Relaxed surfaces of CuPN2 (I-42d)

Miller indices refer to the conventional cell with roughly a = 4.5 Å, c = 7.7 Å. A slab's termination, or an adsorbate's site, needn't be the most stable one. Unless it was free, the lattice is the bulk crystal's, which may come from another functional.

A (111) slab (16 Cu, 32 N and 16 P atoms), relaxed in r2SCAN with the first 24 atoms held:
64
Lattice="6.3084 0 0 -3.1542 8.3133 0 0 0 25.6941" pbc="T T F"
N 0.265 3.95 10.718
N 2.889 3.749 11.209
Cu -1.577 4.739 11.328
P 1.577 4.739 11.328
N 4.466 1.573 11.448
N 1.842 1.371 11.938
Cu 0 2.362 12.058
P 3.154 2.362 12.058
N 3.419 7.508 12.177
N -0.265 7.307 12.668
P -1.577 8.297 12.787
Cu 1.577 8.297 12.787
N 1.312 5.131 12.907
N -1.312 4.93 13.398
P 0 5.92 13.517
Cu 3.154 5.92 13.517
N 3.419 2.753 13.636
N -0.265 2.552 14.127
Cu 1.577 3.542 14.247
P 4.731 3.542 14.247
N 1.312 0.376 14.366
N 4.997 0.175 14.857
P 0 1.165 14.976
Cu 3.154 1.165 14.976
N 1.468 7.436 7.031
Cu 3.263 7.684 7.302
N 3.525 5.202 7.643
N -1.191 7.296 7.591
Cu 1.675 5.52 7.827
P 0.266 7.897 7.871
N -0.185 4.929 8.292
Cu 2.951 3.584 8.388
P -1.533 5.857 8.369
N 1.327 2.698 8.563
N 4.971 2.604 9.01
P 0.05 3.502 9.09
N 3.434 0.451 9.253
Cu 1.542 1.163 9.679
N 6.065 0.199 9.77
P 4.789 1.239 9.848
N -1.8 6.315 10.004
N 1.843 6.135 10.499
Cu 0.02 7.09 10.563
P 3.159 7.102 10.58
N 0.24 6.309 15.103
N 2.871 6.099 15.552
Cu -1.588 7.073 15.729
P 1.554 7.097 15.723
N 4.465 3.939 15.817
N 1.801 3.722 16.294
P 3.111 4.699 16.417
N 0.24 1.574 16.562
Cu -0.03 4.671 16.681
N 2.915 1.344 16.99
Cu 4.695 2.183 17.003
N 1.322 7.471 17.286
P 1.575 2.351 17.364
Cu 3.171 8.186 17.68
N -1.371 7.391 17.868
N 3.463 5.09 17.986
P 3.258 0.044 18.081
P -1.354 5.774 18.152
Cu 1.645 5.433 18.622
N -0.163 4.99 18.772
